Relaxed crystal structures

HgNiO3 (R-3c), relaxed in r2SCAN:
{"group": "R-3c", "cell": {"a": 5.317, "c": 12.727}, "sites": [["Hg", "6a", 0, 0, 0.25], ["Ni", "6b", 0, 0, 0], ["O", "18e", 0.5868, 0, 0.25]]}

HgNiO3 (R-3), relaxed in r2SCAN:
{"group": "R-3", "cell": {"a": 5.065, "c": 15.395}, "sites": [["Hg", "6c", 0, 0, 0.3684], ["Ni", "6c", 0, 0, 0.1635], ["O", "18f", 0.3254, 0.0539, 0.2339]]}

PbNiO3 (Fd-3m), relaxed in r2SCAN:
{"group": "Fd-3m", "origin": 2, "cell": {"a": 9.817}, "sites": [["Pb", "16d", 0.5, 0.5, 0.5], ["Ni", "16c", 0, 0, 0], ["O", "48f", 0.3236, 0.125, 0.125]]}

AgNiO3 (R-3), relaxed in r2SCAN:
{"group": "R-3", "cell": {"a": 4.958, "c": 15.085}, "sites": [["Ag", "6c", 0, 0, 0.3584], ["Ni", "6c", 0, 0, 0.1626], ["O", "18f", 0.324, 0.0403, 0.2353]]}

AgNiO3 (Cmmm), relaxed in r2SCAN:
{"group": "Cmmm", "cell": {"a": 7.088, "b": 10.082, "c": 2.894}, "sites": [["Ag", "2a", 0, 0, 0], ["Ag", "2b", 0.5, 0, 0], ["Ni", "4f", 0.25, 0.25, 0.5], ["O", "8p", 0.2075, 0.1347, 0], ["O", "4j", 0, 0.3233, 0.5]]}

CuNiO3 (R-3), relaxed in r2SCAN:
{"group": "R-3", "cell": {"a": 4.863, "c": 13.369}, "sites": [["Cu", "6c", 0, 0, 0.3546], ["Ni", "6c", 0, 0, 0.1573], ["O", "18f", 0.3125, 0.0145, 0.2458]]}

CuNiO3 (Cmmm), relaxed in r2SCAN:
{"group": "Cmmm", "cell": {"a": 6.882, "b": 9.41, "c": 2.87}, "sites": [["Cu", "2a", 0, 0, 0], ["Cu", "2b", 0.5, 0, 0], ["Ni", "4f", 0.25, 0.25, 0.5], ["O", "8p", 0.1932, 0.1304, 0], ["O", "4j", 0, 0.3497, 0.5]]}

NiPdO3 (Cmmm), relaxed in r2SCAN:
{"group": "Cmmm", "cell": {"a": 7.306, "b": 9.677, "c": 2.867}, "sites": [["Pd", "2a", 0, 0, 0], ["Pd", "2b", 0.5, 0, 0], ["Ni", "4f", 0.25, 0.25, 0.5], ["O", "8p", 0.199, 0.1332, 0], ["O", "4j", 0, 0.35, 0.5]]}

CuNiO3 (Imm2), relaxed in r2SCAN:
{"group": "Imm2", "cell": {"a": 7.059, "b": 7.169, "c": 7.111}, "sites": [["Cu", "2a", 0, 0, 0.09], ["Cu", "2a", 0, 0, 0.5092], ["Cu", "2b", 0, 0.5, 0.0091], ["Cu", "2b", 0, 0.5, 0.5119], ["Ni", "8e", 0.2539, 0.2553, 0.2616], ["O", "4d", 0, 0.3099, 0.1849], ["O", "4d", 0, 0.3143, 0.8308], ["O", "4c", 0.1721, 0, 0.3112], ["O", "4c", 0.1811, 0, 0.6895], ["O", "8e", 0.3058, 0.1728, 0.0106]]}

CuNiO3 (P21/m), relaxed in r2SCAN:
{"group": "P2_1/m", "cell": {"a": 7.221, "b": 2.764, "c": 5.137, "beta": 78.76}, "sites": [["Cu", "2e", 0.5647, 0.25, 0.7334], ["Ni", "2e", 0.8299, 0.25, 0.0335], ["O", "2e", 0.066, 0.25, 0.8031], ["O", "2e", 0.2606, 0.25, 0.1684], ["O", "2e", 0.6118, 0.25, 0.294]]}

CuNiO3 (R3c), relaxed in r2SCAN:
{"group": "R3c", "cell": {"a": 4.887, "c": 13.274}, "sites": [["Cu", "6a", 0, 0, 0], ["Ni", "6a", 0, 0, 0.197], ["O", "18b", 0.0325, 0.3584, 0.2657]]}
